Relaxed point defects in ZnHfN2 (Pna21)

Each is one defect in a periodic cell, named by the atoms that it adds and removes. Nearby atoms may have rearranged, and its site needn't be the most stable one. Unless it was free, the lattice is the bulk crystal's, which may come from another functional.

One N vacancy (Hf16N31Zn16, charge +3), loosely relaxed in r2SCAN:
63
Lattice="-5.9685 -6.7797 5.2878 5.9685 -6.7797 5.2878 -5.9685 6.7797 5.2878" pbc="T T T"
N 0.385 -2.457 2.059
Hf -0.561 -0.779 2.515
N -0.446 -0.744 4.562
N -3.363 -5.921 4.677
N 2.528 -5.926 4.679
N -0.459 -4.243 4.683
N -3.455 -2.579 4.682
N -3.459 0.852 4.688
Hf 0.561 -5.927 5.249
Zn 0.488 -2.536 5.22
Zn -2.491 -0.839 5.237
Hf 3.54 -4.262 5.274
Hf -2.405 -4.235 5.295
Zn -5.467 -2.505 5.26
Hf -5.428 0.867 5.256
Hf -2.453 2.51 5.261
Zn -5.476 4.238 5.284
N 0.49 -9.338 7.315
N -2.546 -7.661 7.332
N 3.494 -7.66 7.336
N 0.496 -5.991 7.315
N 0.452 -2.573 7.279
N -5.539 -2.528 7.311
N -2.566 -0.896 7.292
N -5.499 0.847 7.317
N -2.561 2.564 7.306
N -2.497 -4.214 7.366
N 3.478 -4.245 7.354
Hf -3.588 -9.321 7.922
Hf 2.448 -9.327 7.92
Hf -0.536 -7.668 7.885
Zn 2.467 -5.957 7.944
Zn -0.449 -4.278 7.924
Hf -3.583 -2.549 7.903
Hf -6.517 -0.829 7.907
Zn -3.504 0.823 7.915
Zn -6.469 2.557 7.93
Hf -0.665 -1.042 7.959
Zn -3.08 -5.941 8.065
Zn -6.653 -3.91 8.086
N -0.494 -7.585 9.936
N -0.475 -10.951 9.968
N -3.474 -9.37 9.965
N -3.517 -5.93 9.994
N -6.396 -4.326 9.998
N -0.477 -4.232 9.969
N -9.452 -2.585 9.962
N -3.45 -2.55 9.952
N -6.443 -0.842 9.967
N -0.462 -0.775 10.035
Zn -2.477 -7.673 10.549
Hf -2.44 -4.231 10.539
Zn -5.435 -2.537 10.562
Zn -8.452 -0.875 10.554
Zn -2.5 -0.835 10.55
Hf -5.418 -5.959 10.71
N -2.51 -7.688 12.595
N -2.496 -4.208 12.587
N -5.539 -6.042 12.885
Hf -3.567 -9.329 13.192
Zn -3.236 -5.955 13.171
Zn -6.614 -4.092 13.168
Hf -5.361 -5.837 15.009

One N vacancy (Hf16N31Zn16, charge -3), relaxed in r2SCAN:
63
Lattice="-5.9685 -6.7797 5.2878 5.9685 -6.7797 5.2878 -5.9685 6.7797 5.2878" pbc="T T T"
N 0.42 -2.534 2.084
Hf -0.453 -0.69 2.548
N -3.473 -5.933 4.684
N 2.53 -5.887 4.701
N -0.487 -4.265 4.703
N -3.457 -2.592 4.696
N -0.486 -0.806 4.746
N -3.459 0.863 4.692
Hf -5.503 -6.038 5.206
Zn 0.502 -2.532 5.219
Zn -2.479 -0.848 5.24
Hf -2.443 2.565 5.246
Hf 0.558 -5.917 5.256
Hf -2.457 -4.286 5.295
Hf 3.565 -4.242 5.345
Zn -5.473 -2.604 5.292
Hf -5.402 0.871 5.306
Zn -5.495 4.312 5.318
N 0.542 -9.305 7.344
N -2.345 -7.69 7.334
N 3.487 -7.639 7.346
N 0.494 -5.939 7.306
N -2.536 -4.26 7.34
N -5.522 -2.591 7.341
N 0.446 -2.544 7.285
N -2.595 -0.868 7.306
N -2.539 2.599 7.299
N 3.337 -4.139 7.386
N -5.492 0.817 7.356
Hf -0.571 -0.824 7.684
Zn -6.383 -4.581 7.831
Hf 2.498 -9.312 7.925
Hf -3.548 -9.232 7.886
Zn -3.799 -6.118 7.852
Zn 2.515 -5.928 7.921
Zn -0.515 -4.235 7.914
Hf -3.561 -2.569 7.905
Hf -6.515 -0.897 7.897
Zn -3.466 0.871 7.928
Zn -6.478 2.565 7.938
Hf -0.459 -7.644 7.956
N -0.508 -0.853 9.738
N -0.476 -11.036 9.933
N -3.43 -9.349 9.948
N -6.429 -0.815 9.944
N -0.437 -7.601 10.026
N -3.356 -5.891 10.023
N -6.462 -4.154 10.019
N -0.423 -4.235 9.977
N -9.461 -2.523 10.013
N -3.448 -2.54 9.962
Hf -5.394 -5.865 10.377
Hf -2.397 -4.22 10.545
Zn -2.477 -7.611 10.565
Zn -5.449 -2.525 10.575
Zn -8.448 -0.808 10.598
Zn -2.426 -0.803 10.57
N -5.475 -5.91 12.497
N -2.51 -7.628 12.63
N -2.489 -4.222 12.604
Hf -3.591 -9.253 13.241
Zn -3.532 -5.922 13.191
Zn -6.458 -4.238 13.175

One N vacancy (Hf16N31Zn16, charge -1), loosely relaxed in r2SCAN:
63
Lattice="-5.9685 -6.7797 5.2878 5.9685 -6.7797 5.2878 -5.9685 6.7797 5.2878" pbc="T T T"
N 0.453 -2.513 2.044
Hf -0.564 -0.828 2.603
N -3.445 -5.915 4.678
N 2.557 -5.897 4.672
N -0.448 -4.239 4.665
N -3.422 -2.597 4.674
N -0.485 -0.833 4.665
N -3.481 0.828 4.678
Hf 0.568 -5.928 5.175
Hf -5.415 -5.874 5.272
Hf -2.401 -4.256 5.254
Hf 3.566 -4.223 5.274
Zn 0.499 -2.543 5.284
Zn -2.492 -0.856 5.287
Hf -5.43 0.785 5.316
Hf -2.462 2.494 5.288
Zn -5.47 4.22 5.276
Zn -5.413 -2.359 5.478
N 0.474 -5.951 7.23
N 0.474 -9.314 7.278
N 3.434 -7.655 7.319
N -2.544 -7.629 7.301
N -5.512 -5.905 7.325
N -2.514 -4.17 7.317
N 3.453 -4.223 7.33
N 0.485 -2.528 7.35
N -2.518 -0.892 7.346
N -2.524 2.576 7.347
N -5.528 0.803 7.384
Hf -0.558 -7.633 7.827
Hf -3.661 -2.54 7.771
Hf -3.55 -9.297 7.914
Hf 2.418 -9.323 7.909
Zn -3.516 -5.919 7.92
Zn 2.464 -5.943 7.903
Zn -0.471 -4.254 7.913
Hf -6.463 -1.005 7.859
Zn -3.489 0.822 7.91
Zn -6.493 2.546 7.893
Zn -6.365 -3.986 7.968
Hf -0.565 -0.882 7.955
N -0.548 -7.564 9.853
N -3.478 -2.542 9.85
N -6.436 -0.842 9.919
N -0.425 -10.942 10.01
N -3.462 -9.331 9.975
N -3.465 -5.903 9.971
N -0.445 -4.291 9.977
N -9.426 -2.58 9.968
N -0.478 -0.805 10.009
N -6.475 -4.324 10.08
Zn -2.482 -7.6 10.543
Hf -2.442 -4.216 10.477
Zn -5.467 -2.585 10.475
Zn -2.51 -0.856 10.544
Zn -8.445 -0.847 10.53
Hf -5.427 -5.954 10.598
N -2.523 -4.206 12.542
N -2.45 -7.639 12.624
N -5.49 -5.987 12.665
Hf -3.506 -9.315 13.202
Zn -3.455 -5.936 13.201
Zn -6.458 -4.21 13.227

One N vacancy (Hf16N31Zn16, charge +2, atomic moments summing to 0.5 μB), loosely relaxed in r2SCAN:
63
Lattice="-5.9685 -6.7797 5.2878 5.9685 -6.7797 5.2878 -5.9685 6.7797 5.2878" pbc="T T T"
N 0.41 -2.435 2.065
Hf -0.539 -0.756 2.614
N -3.381 -5.916 4.674
N 2.525 -5.914 4.681
N -0.47 -4.243 4.679
N -3.46 -2.577 4.662
N -0.448 -0.754 4.669
N -3.455 0.857 4.681
Hf 0.555 -5.925 5.24
Zn 0.511 -2.555 5.234
Zn -2.509 -0.845 5.249
Hf -2.441 2.519 5.242
Hf 3.538 -4.253 5.287
Hf -2.418 -4.233 5.29
Zn -5.464 -2.52 5.268
Hf -5.418 0.868 5.27
Zn -5.486 4.251 5.285
N 0.491 -9.317 7.317
N -2.527 -7.646 7.333
N 3.512 -7.629 7.338
N 0.495 -5.981 7.304
N -5.541 -2.553 7.318
N 0.47 -2.594 7.283
N -2.594 -0.899 7.296
N -5.503 0.841 7.331
N -2.546 2.563 7.289
N -2.505 -4.22 7.361
N 3.479 -4.219 7.361
Hf -3.568 -9.31 7.898
Hf 2.46 -9.301 7.898
Hf -0.537 -7.649 7.898
Zn 2.477 -5.944 7.926
Zn -0.464 -4.279 7.927
Hf -3.589 -2.558 7.918
Hf -0.651 -1.024 7.874
Hf -6.52 -0.853 7.9
Zn -3.5 0.832 7.918
Zn -6.465 2.573 7.922
Zn -3.253 -5.943 8.008
Zn -6.552 -4.103 8.005
N -3.463 -9.366 9.949
N -0.5 -0.843 9.916
N -0.487 -10.958 9.953
N -0.483 -7.585 9.953
N -3.511 -5.928 9.996
N -6.391 -4.316 10.001
N -0.469 -4.242 9.974
N -9.449 -2.571 9.973
N -3.457 -2.553 9.97
N -6.445 -0.84 9.957
Zn -2.479 -7.659 10.543
Hf -2.434 -4.237 10.532
Zn -5.447 -2.537 10.557
Zn -8.449 -0.861 10.559
Zn -2.483 -0.829 10.551
Hf -5.404 -5.928 10.735
N -2.514 -7.67 12.593
N -2.495 -4.2 12.58
N -5.52 -6.018 12.903
Hf -3.556 -9.318 13.205
Zn -3.268 -5.94 13.186
Zn -6.586 -4.104 13.174
Hf -5.397 -5.88 15.105

One N vacancy (Hf16N31Zn16, charge -2, atomic moments summing to 0.7 μB), relaxed in r2SCAN:
63
Lattice="-5.9685 -6.7797 5.2878 5.9685 -6.7797 5.2878 -5.9685 6.7797 5.2878" pbc="T T T"
N 0.448 -2.514 2.041
Hf -0.567 -0.83 2.604
N -3.425 -2.584 4.626
N -3.457 -5.908 4.673
N 2.542 -5.9 4.676
N -0.476 -4.218 4.685
N -0.485 -0.832 4.662
N -3.475 0.822 4.681
Hf 0.558 -5.898 5.211
Hf -5.417 -5.876 5.274
Hf -2.438 -4.238 5.273
Hf 3.56 -4.228 5.258
Zn 0.496 -2.536 5.287
Zn -2.497 -0.871 5.281
Hf -5.43 0.762 5.304
Hf -2.463 2.489 5.293
Zn -5.463 4.209 5.269
Zn -5.432 -2.383 5.53
N -2.559 -7.641 7.306
N 3.437 -7.646 7.319
N -5.516 -5.916 7.326
N 0.468 -5.939 7.26
N -2.542 -4.182 7.329
N 3.446 -4.249 7.304
N 0.493 -2.531 7.35
N -2.48 -0.869 7.341
N -5.54 0.841 7.369
N -2.53 2.565 7.351
Hf -0.563 -7.643 7.803
Hf -3.658 -2.467 7.841
Hf -3.556 -9.307 7.913
Hf 2.418 -9.331 7.872
Zn -3.515 -5.915 7.915
Zn 2.462 -5.941 7.906
Zn -0.501 -4.239 7.914
Zn -6.35 -3.964 7.924
Hf -6.405 -0.973 7.921
Hf -0.539 -0.877 7.95
Zn -3.515 0.801 7.911
Zn -6.506 2.551 7.909
N -0.555 -7.575 9.825
N -3.415 -2.545 9.923
N -0.443 -10.978 9.973
N -3.472 -9.334 9.97
N -3.467 -5.917 9.968
N -0.429 -4.3 9.977
N -9.419 -2.587 9.965
N -6.466 -0.786 9.996
N -0.462 -0.81 10.006
N -6.482 -4.322 10.069
Zn -5.453 -2.561 10.394
Hf -2.422 -4.24 10.481
Zn -8.468 -0.841 10.535
Zn -2.494 -0.839 10.549
Zn -2.47 -7.613 10.564
Hf -5.427 -5.95 10.585
N -2.513 -4.221 12.542
N -5.496 -2.539 12.537
N -2.452 -7.668 12.623
N -5.471 -5.987 12.647
Hf -3.488 -9.332 13.19
Zn -3.426 -5.961 13.19
Zn -6.451 -4.219 13.205

One Zn vacancy (Hf16N32Zn15, charge -2), loosely relaxed in r2SCAN:
63
Lattice="-5.9685 -6.7797 5.2878 5.9685 -6.7797 5.2878 -5.9685 6.7797 5.2878" pbc="T T T"
N 0.465 -2.526 2.044
Hf -0.561 -0.862 2.629
N -3.243 -2.571 4.633
N -3.45 -5.913 4.655
N 2.512 -5.94 4.681
N -0.429 -4.266 4.675
N -0.453 -0.814 4.677
N -3.433 0.857 4.664
Hf -5.421 -5.921 5.266
Hf 0.556 -5.943 5.258
Hf -2.404 -4.257 5.26
Hf 3.543 -4.261 5.256
Zn 0.505 -2.551 5.257
Zn -2.476 -0.847 5.271
Hf -5.416 0.869 5.254
Hf -2.435 2.532 5.252
Zn -5.46 4.24 5.274
N 0.47 -9.301 7.347
N 3.453 -7.651 7.311
N -2.523 -7.642 7.312
N -5.507 -5.963 7.338
N 0.482 -5.952 7.312
N -2.504 -4.228 7.33
N 3.457 -4.223 7.324
N 0.456 -2.523 7.314
N -2.507 -0.838 7.328
N -5.48 0.826 7.318
N -2.521 2.57 7.301
N -5.502 -2.524 7.482
Hf -3.535 -9.309 7.895
Hf 2.445 -9.327 7.937
Hf -0.558 -7.626 7.941
Zn 2.487 -5.952 7.908
Zn -3.492 -5.942 7.91
Zn -6.461 -4.205 7.884
Zn -0.5 -4.234 7.915
Hf -3.552 -2.525 7.871
Hf -6.519 -0.874 7.873
Hf -0.55 -0.844 7.904
Zn -3.484 0.847 7.917
Zn -6.468 2.537 7.907
N -0.558 -11.199 9.917
N -3.466 -9.344 9.942
N -0.584 -7.43 9.935
N -9.43 -2.563 9.949
N -3.45 -2.566 9.947
N -3.47 -5.907 9.957
N -6.447 -4.244 9.977
N -0.449 -4.216 9.968
N -6.469 -0.812 9.953
N -0.46 -0.845 9.958
Zn -2.486 -7.623 10.548
Hf -5.417 -5.904 10.543
Hf -2.426 -4.246 10.514
Zn -2.471 -0.854 10.545
Zn -8.455 -0.83 10.546
Zn -5.467 -2.531 10.558
N -2.541 -7.66 12.607
N -5.481 -5.957 12.591
N -2.497 -4.226 12.569
Hf -3.545 -9.323 13.179
Zn -3.479 -5.941 13.192
Zn -6.454 -4.211 13.234

One Zn vacancy (Hf16N32Zn15, charge -1, atomic moments summing to 0.7 μB), loosely relaxed in r2SCAN:
63
Lattice="-5.9685 -6.7797 5.2878 5.9685 -6.7797 5.2878 -5.9685 6.7797 5.2878" pbc="T T T"
N 0.472 -2.523 2.043
Hf -0.559 -0.867 2.628
N -3.446 -5.92 4.661
N 2.51 -5.938 4.681
N -0.422 -4.272 4.677
N -3.268 -2.573 4.676
N -0.449 -0.813 4.678
N -3.43 0.862 4.663
Hf 0.555 -5.954 5.249
Hf -2.433 2.536 5.246
Hf -5.421 -5.926 5.258
Hf -2.395 -4.264 5.258
Hf 3.541 -4.259 5.253
Zn 0.507 -2.552 5.256
Zn -2.473 -0.839 5.266
Hf -5.411 0.88 5.259
Zn -5.464 4.241 5.273
N 0.47 -9.294 7.335
N 3.449 -7.66 7.314
N -2.504 -7.64 7.317
N -5.495 -5.971 7.333
N 0.476 -5.972 7.306
N -2.484 -4.226 7.328
N 3.445 -4.219 7.324
N 0.455 -2.522 7.314
N -2.509 -0.844 7.327
N -5.488 0.838 7.324
N -2.516 2.567 7.295
N -5.545 -2.58 7.469
Hf -6.566 -0.822 7.846
Hf -3.529 -9.309 7.894
Zn 2.481 -5.958 7.905
Zn -3.481 -5.946 7.912
Zn -6.497 -4.274 7.891
Zn -0.48 -4.243 7.911
Hf -3.499 -2.537 7.856
Hf -0.546 -0.84 7.901
Zn -3.478 0.852 7.92
Zn -6.472 2.556 7.915
Hf 2.439 -9.322 7.965
Hf -0.553 -7.632 7.981
N -0.545 -11.178 9.921
N -3.462 -9.344 9.942
N -3.455 -2.562 9.903
N -6.472 -0.83 9.897
N -0.563 -7.456 9.992
N -3.462 -5.899 9.958
N -6.433 -4.23 9.965
N -0.453 -4.216 9.965
N -9.433 -2.562 9.953
N -0.467 -0.846 9.955
Zn -2.493 -7.621 10.543
Hf -5.41 -5.905 10.541
Hf -2.422 -4.241 10.519
Zn -2.476 -0.852 10.548
Zn -5.463 -2.528 10.564
Zn -8.453 -0.836 10.55
N -2.56 -7.636 12.604
N -5.485 -5.946 12.589
N -2.503 -4.205 12.574
Hf -3.553 -9.315 13.185
Zn -3.492 -5.916 13.2
Zn -6.451 -4.2 13.234

One Hf vacancy (Hf15N32Zn16, charge -4), loosely relaxed in r2SCAN:
63
Lattice="-5.9685 -6.7797 5.2878 5.9685 -6.7797 5.2878 -5.9685 6.7797 5.2878" pbc="T T T"
N 0.523 -2.547 2.035
Hf -0.526 -0.83 2.512
N -3.495 -2.552 4.644
N -0.539 -0.904 4.599
N 2.478 -5.951 4.657
N -0.444 -4.243 4.683
N -3.455 0.845 4.675
Hf 0.53 -5.934 5.241
Hf -2.454 -4.269 5.232
Zn -5.482 -2.628 5.243
Hf 3.548 -4.271 5.268
Zn 0.469 -2.533 5.282
Zn -2.47 -0.874 5.255
Hf -5.407 0.852 5.286
Hf -2.452 2.534 5.254
Zn -5.479 4.312 5.252
N 0.481 -9.288 7.31
N -2.485 -7.663 7.337
N 3.415 -7.609 7.316
N 0.466 -5.946 7.304
N -2.493 -4.224 7.328
N -5.49 -2.514 7.314
N 0.453 -2.509 7.333
N -2.517 -0.868 7.311
N -5.514 0.82 7.34
N -2.556 2.543 7.289
N 3.47 -4.205 7.358
Hf -3.513 -9.326 7.934
Hf 2.434 -9.295 7.89
Hf -0.533 -7.64 7.919
N -5.454 -5.937 7.901
Zn -3.476 -5.94 7.875
Zn 2.479 -5.93 7.911
Zn -6.45 -4.233 7.889
Zn -0.5 -4.208 7.924
Hf -3.528 -2.541 7.89
Hf -6.535 -0.871 7.912
Zn -3.483 0.823 7.915
Zn -6.469 2.574 7.932
Hf -0.537 -0.797 7.965
N -0.641 -10.816 9.865
N -9.433 -2.566 9.948
N -3.502 -2.603 9.937
N -0.593 -0.962 9.93
N -6.425 -0.858 9.95
N -9.182 0.862 9.882
N -3.507 -9.355 9.987
N -0.463 -7.569 9.964
N -3.362 -5.926 10.013
N -0.435 -4.278 9.973
N -6.481 -4.197 10.011
Hf -5.42 -5.942 10.279
Hf -2.406 -4.238 10.545
Zn -2.455 -0.841 10.525
Zn -2.473 -7.651 10.557
Zn -5.471 -2.558 10.564
Zn -8.524 -0.811 10.562
N -5.482 -5.953 12.423
N -2.514 -7.67 12.598
N -2.479 -4.171 12.586
Hf -3.547 -9.309 13.187
Zn -6.397 -4.325 13.244
Zn -3.604 -5.936 13.258

One Hf vacancy (Hf15N32Zn16, charge -3, atomic moments summing to 0.7 μB), loosely relaxed in r2SCAN:
63
Lattice="-5.9685 -6.7797 5.2878 5.9685 -6.7797 5.2878 -5.9685 6.7797 5.2878" pbc="T T T"
N 0.52 -2.552 2.03
Hf -0.533 -0.835 2.499
N -3.484 -2.537 4.643
N -0.522 -0.907 4.586
N 2.484 -5.94 4.67
N -0.446 -4.247 4.682
N -3.455 0.852 4.689
Hf 0.522 -5.931 5.248
Hf -2.458 -4.257 5.227
Zn -5.488 4.32 5.244
Hf 3.526 -4.299 5.267
Zn -5.433 -2.567 5.262
Zn 0.464 -2.533 5.287
Zn -2.449 -0.866 5.26
Hf -5.414 0.841 5.275
Hf -2.457 2.537 5.284
N 0.469 -9.29 7.32
N -2.506 -7.664 7.339
N 3.409 -7.608 7.316
N 0.461 -5.942 7.31
N -2.499 -4.221 7.324
N 3.464 -4.233 7.314
N -5.502 -2.511 7.318
N 0.464 -2.507 7.337
N -2.513 -0.865 7.319
N -5.506 0.818 7.331
N -2.516 2.55 7.339
Hf -3.519 -9.329 7.933
Hf 2.439 -9.299 7.886
Hf -0.55 -7.635 7.902
N -5.469 -5.931 7.894
Zn -3.488 -5.933 7.865
Zn 2.469 -5.94 7.924
Zn -6.458 -4.229 7.905
Zn -0.508 -4.204 7.926
Hf -3.528 -2.542 7.893
Hf -6.54 -0.861 7.926
Zn -3.485 0.822 7.909
Zn -6.474 2.568 7.926
Hf -0.533 -0.797 7.961
N -0.537 -10.826 9.833
N -3.511 -2.6 9.941
N -0.591 -0.922 9.942
N -9.216 0.877 9.886
N -3.465 -9.399 9.999
N -0.475 -7.605 9.956
N -3.366 -5.941 10.006
N -0.441 -4.281 9.975
N -6.495 -4.192 10.013
N -9.435 -2.573 9.956
N -6.439 -0.848 9.967
Hf -5.422 -5.94 10.265
Hf -2.416 -4.244 10.538
Zn -2.46 -0.857 10.532
Zn -2.478 -7.648 10.577
Zn -5.479 -2.552 10.565
Zn -8.544 -0.802 10.56
N -5.474 -5.954 12.417
N -2.52 -7.677 12.61
N -2.479 -4.172 12.579
Hf -3.542 -9.326 13.194
Zn -3.6 -5.933 13.25
Zn -6.363 -4.329 13.167

One interstitial N atom (Hf16N33Zn16, charge +1), loosely relaxed in r2SCAN:
65
Lattice="-5.9685 -6.7797 5.2878 5.9685 -6.7797 5.2878 -5.9685 6.7797 5.2878" pbc="T T T"
N 0.47 -2.53 2.085
Hf -0.539 -0.857 2.658
N -3.239 -2.846 4.143
N -3.398 -5.86 4.733
N 2.54 -5.911 4.702
N -0.48 -4.243 4.72
N -0.489 -0.815 4.735
N -3.408 0.879 4.69
Hf -5.379 -5.907 5.275
Hf 0.574 -5.906 5.269
Hf 3.547 -4.249 5.296
Zn 0.51 -2.549 5.292
N -3.6 -2.41 5.317
Hf -5.359 0.824 5.314
Hf -2.418 2.566 5.286
Zn -5.437 4.218 5.325
Hf -2.379 -4.262 5.444
Zn -5.759 -2.484 5.446
Zn -2.353 -0.579 5.462
N 0.445 -9.325 7.307
N -2.5 -7.656 7.343
N 3.498 -7.598 7.289
N -5.483 -5.965 7.321
N 0.512 -5.974 7.314
N 3.475 -4.214 7.348
N 0.49 -2.533 7.34
N -2.487 2.573 7.342
N -5.538 -2.534 7.449
N -2.488 -0.836 7.436
N -5.468 0.821 7.372
N -2.473 -4.211 7.613
Hf -3.528 -9.316 7.938
Hf -0.535 -7.642 7.913
Zn -3.509 -5.998 7.929
Zn 2.508 -5.945 7.928
Zn -0.389 -4.25 7.947
Hf -0.496 -0.865 7.949
Zn -6.521 2.548 7.906
Zn -6.477 -4.278 7.952
Hf -3.549 -2.5 7.984
Hf -6.539 -0.827 7.967
Zn -3.486 0.895 7.96
N -0.44 -11.004 10.016
N -3.46 -9.366 9.996
N -0.502 -7.577 9.974
N -3.482 -6.024 9.953
N -6.429 -4.276 9.995
N -0.326 -4.287 9.979
N -9.413 -2.539 9.99
N -6.454 -0.796 10.014
N -0.416 -0.829 9.991
N -3.449 -2.577 10.118
Hf -2.35 -4.369 10.291
Zn -5.572 -2.545 10.507
Zn -2.392 -0.774 10.497
Zn -2.506 -7.648 10.608
Hf -5.396 -5.927 10.612
Zn -8.456 -0.83 10.588
N -2.438 -4.309 12.343
Hf -3.495 -2.561 12.549
N -2.517 -7.637 12.653
N -5.451 -5.951 12.675
Hf -3.522 -9.311 13.221
Zn -3.416 -5.878 13.213
Zn -6.447 -4.233 13.243

One interstitial N atom (Hf16N33Zn16, charge +3), loosely relaxed in r2SCAN:
65
Lattice="-5.9685 -6.7797 5.2878 5.9685 -6.7797 5.2878 -5.9685 6.7797 5.2878" pbc="T T T"
N 0.405 -2.445 2.059
Hf -0.604 -0.867 2.721
N -3.408 -5.952 4.652
N 2.523 -5.925 4.708
N -0.468 -4.261 4.677
N -3.481 -2.592 4.663
N -3.465 0.846 4.675
N -0.47 -0.784 4.763
Zn 0.538 -2.601 5.236
Hf 0.549 -5.938 5.272
Hf -2.424 -4.25 5.254
Hf 3.532 -4.258 5.282
Zn -5.475 -2.546 5.273
Zn -2.588 -0.861 5.258
Hf -5.427 0.857 5.263
Hf -2.478 2.509 5.291
Zn -5.505 4.26 5.251
N -5.422 -5.94 6.627
N 0.474 -9.337 7.328
N 3.497 -7.642 7.337
N 0.487 -5.994 7.331
N -2.494 -4.221 7.318
N 0.474 -2.635 7.263
N -5.55 -2.532 7.326
N -2.64 -0.921 7.291
N -5.496 0.847 7.323
N -2.562 2.541 7.338
N -2.525 -7.647 7.356
N 3.467 -4.222 7.356
N -5.27 -5.631 7.736
Hf -0.656 -1.031 7.731
Hf -3.569 -9.316 7.91
Hf 2.43 -9.309 7.91
Hf -0.535 -7.666 7.915
Zn 2.463 -5.939 7.924
Zn -0.46 -4.285 7.932
Hf -3.596 -2.584 7.934
Hf -6.522 -0.823 7.916
Zn -3.511 0.811 7.949
Zn -6.442 2.543 7.928
Zn -3.025 -5.921 8.123
Zn -6.697 -3.865 8.145
N -0.534 -0.903 9.767
N -0.482 -11.001 9.929
N -3.459 -9.364 9.951
N -0.487 -7.612 9.971
N -0.471 -4.248 9.978
N -9.461 -2.581 10.003
N -3.473 -2.567 9.987
N -6.455 -0.837 9.972
N -3.45 -5.921 10.064
N -6.431 -4.279 10.064
Zn -2.464 -0.844 10.518
Zn -2.462 -7.688 10.574
Hf -2.414 -4.213 10.589
Zn -5.447 -2.513 10.578
Zn -8.454 -0.879 10.581
Hf -5.395 -5.913 10.703
N -2.516 -7.692 12.622
N -2.481 -4.193 12.643
N -5.508 -6.003 12.796
Zn -3.272 -5.948 13.12
Zn -6.596 -4.125 13.119
Hf -3.573 -9.332 13.23
Hf -5.421 -5.939 14.975

One interstitial N atom (Hf16N33Zn16, charge -1), loosely relaxed in r2SCAN:
65
Lattice="-5.9685 -6.7797 5.2878 5.9685 -6.7797 5.2878 -5.9685 6.7797 5.2878" pbc="T T T"
N 0.478 -2.522 2.04
Hf -0.585 -0.893 2.657
N -3.45 -5.921 4.649
N -3.478 -2.5 4.623
N 2.548 -5.895 4.7
N -0.429 -4.252 4.666
N -0.47 -0.833 4.716
N -3.419 0.896 4.677
Hf -5.388 -5.923 5.288
Hf 0.584 -5.891 5.277
Hf -2.45 -4.174 5.252
Hf 3.572 -4.232 5.273
Zn 0.52 -2.568 5.301
Zn -5.468 -2.521 5.286
Zn -2.482 -0.819 5.301
Hf -5.379 0.863 5.266
Hf -2.397 2.55 5.276
Zn -5.435 4.266 5.279
N -3.256 -4.399 7.172
N -1.937 -3.625 7.206
N 0.446 -9.295 7.322
N -2.51 -7.654 7.333
N 3.443 -7.631 7.305
N -5.586 -6.005 7.344
N 0.532 -5.952 7.333
N 3.506 -4.198 7.323
N 0.613 -2.467 7.329
N -5.561 -2.442 7.326
N -2.524 -0.748 7.33
N -5.463 0.861 7.315
N -2.478 2.593 7.327
Hf -3.529 -9.312 7.915
Hf 2.415 -9.289 7.871
Hf -0.545 -7.612 7.896
Zn 2.537 -5.915 7.917
Zn -6.413 -4.2 7.916
Hf -3.546 -2.478 7.898
Hf -0.557 -0.874 7.875
Hf -6.515 -0.785 7.939
Zn -3.469 0.888 7.934
Zn -6.453 2.56 7.927
Zn -3.616 -6.106 8.001
Zn -0.243 -4.194 7.985
N -0.469 -7.573 9.942
N -0.458 -0.812 9.935
N -0.43 -11.025 9.983
N -3.426 -9.334 9.965
N -3.434 -5.918 10.015
N -6.405 -4.238 9.975
N -0.421 -4.239 10.016
N -3.446 -2.567 9.972
N -9.393 -2.55 9.988
N -6.428 -0.793 10.003
Zn -2.451 -0.833 10.54
Zn -2.453 -7.615 10.573
Hf -5.41 -5.921 10.562
Hf -2.403 -4.238 10.557
Zn -5.455 -2.53 10.558
Zn -8.45 -0.798 10.568
N -2.487 -7.582 12.61
N -5.503 -5.95 12.606
N -2.499 -4.187 12.607
Hf -3.444 -9.27 13.213
Zn -3.496 -5.917 13.21
Zn -6.452 -4.229 13.22

One interstitial N atom (Hf16N33Zn16, charge -3), loosely relaxed in r2SCAN:
65
Lattice="-5.9685 -6.7797 5.2878 5.9685 -6.7797 5.2878 -5.9685 6.7797 5.2878" pbc="T T T"
N 0.511 -2.532 2.07
Hf -0.588 -0.89 2.589
N -3.542 -2.48 4.403
N -0.464 -0.849 4.629
N 2.525 -5.878 4.696
N -0.486 -4.22 4.676
N -3.368 0.848 4.657
Hf -2.566 -4.213 4.988
Hf 0.536 -5.864 5.246
Hf 3.568 -4.223 5.245
Zn 0.53 -2.549 5.233
Zn -2.468 -0.904 5.214
Hf -5.355 -5.879 5.308
Zn -5.43 -2.545 5.28
Hf -2.425 2.523 5.28
Zn -5.406 4.241 5.307
Hf -5.28 0.701 5.398
N -3.207 -4.281 6.825
N 0.71 -2.494 7.226
N -2.577 -0.833 7.239
N -2.55 -7.582 7.312
N 3.424 -7.585 7.293
N 0.498 -5.905 7.305
N 3.501 -4.206 7.292
N -2.504 2.569 7.331
N 0.309 -9.305 7.352
N -5.568 -5.99 7.368
N -5.572 -2.484 7.354
N -5.432 0.781 7.463
Hf 2.364 -9.286 7.632
Hf -3.506 -9.286 7.893
Hf -0.582 -7.579 7.89
Zn -3.55 -5.882 7.899
Zn 2.508 -5.901 7.914
Zn -6.433 -4.22 7.917
Hf -3.475 -2.561 7.949
Zn -3.423 0.836 7.942
Zn -6.458 2.534 7.862
Hf -0.681 -1.18 8.037
Hf -6.525 -0.842 7.986
Zn -0.188 -4.194 8.083
N -1.608 -3.004 8.646
N -9.454 0.804 9.759
N -3.401 -9.311 9.928
N -0.482 -7.604 9.926
N -3.404 -5.818 9.931
N -0.444 -11.037 9.967
N -6.453 -4.291 9.98
N -9.376 -2.547 9.974
N -6.492 -0.775 10.045
N -0.445 -0.773 10.085
N -3.661 -2.524 10.181
N -0.163 -4.388 10.284
Hf -2.275 -4.123 10.374
Zn -2.45 -7.546 10.517
Hf -5.401 -5.955 10.55
Zn -2.512 -0.843 10.543
Zn -5.597 -2.548 10.591
Zn -8.489 -0.775 10.55
N -2.459 -7.582 12.544
N -2.461 -4.168 12.534
N -5.567 -6.072 12.57
Zn -3.546 -5.925 13.037
Hf -3.411 -9.261 13.187
Zn -6.444 -4.333 13.191
